Relaxed point defects in Ba4Ir6O19 (I23)

Each is one defect in a periodic cell, named by the atoms that it adds and removes. Nearby atoms may have rearranged, and its site needn't be the most stable one. Unless it was free, the lattice is the bulk crystal's, which may come from another functional.

One O vacancy (Ba8Ir12O37), relaxed in r2SCAN:
57
Lattice="0 9.4324 -9.4419 4.7112 -14.1522 4.7174 -4.7112 -14.1522 4.7174" pbc="T T T"
O -0.089 3.275 -6.651
O 0.104 6.169 -6.624
O 2.784 -0.123 -6.19
O -2.78 0.062 -6.175
O 0.003 -0.007 -6.028
O -1.456 -1.948 -4.839
Ir 0.002 -3.233 -4.736
Ir -1.488 -0.02 -4.731
Ir 1.487 0.018 -4.722
Ir -0.001 3.218 -4.738
O 1.476 -1.936 -4.583
O -0.004 0.002 -3.398
Ba -2.954 -2.962 -2.96
Ba 2.937 -6.495 -2.934
O 0.138 -6.187 -2.784
O -0.145 -3.246 -2.796
Ba 1.757 -1.757 -1.765
Ir 0.015 -14.167 -1.507
Ba 1.459 -10.902 -1.475
Ba -1.465 -7.971 -1.452
O -1.927 -4.84 -1.452
Ir -0.013 -4.71 -1.481
O 1.924 -4.563 -1.465
O -3.249 -12.218 -0.122
O 3.229 -6.643 -0.124
O -0.016 -15.493 -0.015
O 0.02 -12.871 -0.01
O -3.415 -9.436 -0.004
O 0.015 -9.436 -0.004
O 3.408 -9.436 -0.004
O 0.02 -6.001 0.003
O -0.016 -3.379 0.008
O 3.229 -12.229 0.117
O -3.249 -6.654 0.115
O -1.927 -14.032 1.445
Ba -1.465 -10.901 1.444
O 1.924 -14.309 1.458
Ir -0.013 -14.162 1.474
Ba 1.459 -7.97 1.468
Ir 0.015 -4.705 1.5
O -0.145 -15.626 2.789
O 0.138 -12.685 2.777
Ba 2.937 -12.377 2.927
O -0.004 -18.874 3.391
O 1.476 -16.936 4.576
Ir -0.001 -22.09 4.731
Ir -1.488 -18.852 4.724
Ir 1.487 -18.89 4.715
Ir 0.002 -15.639 4.728
O -1.319 -14.152 4.717
O 1.33 -14.152 4.717
O -1.456 -16.924 4.832
O 0.003 -18.865 6.021
O -2.78 -18.934 6.168
O 2.784 -18.749 6.183
O 0.104 -25.041 6.617
O -0.089 -22.147 6.644
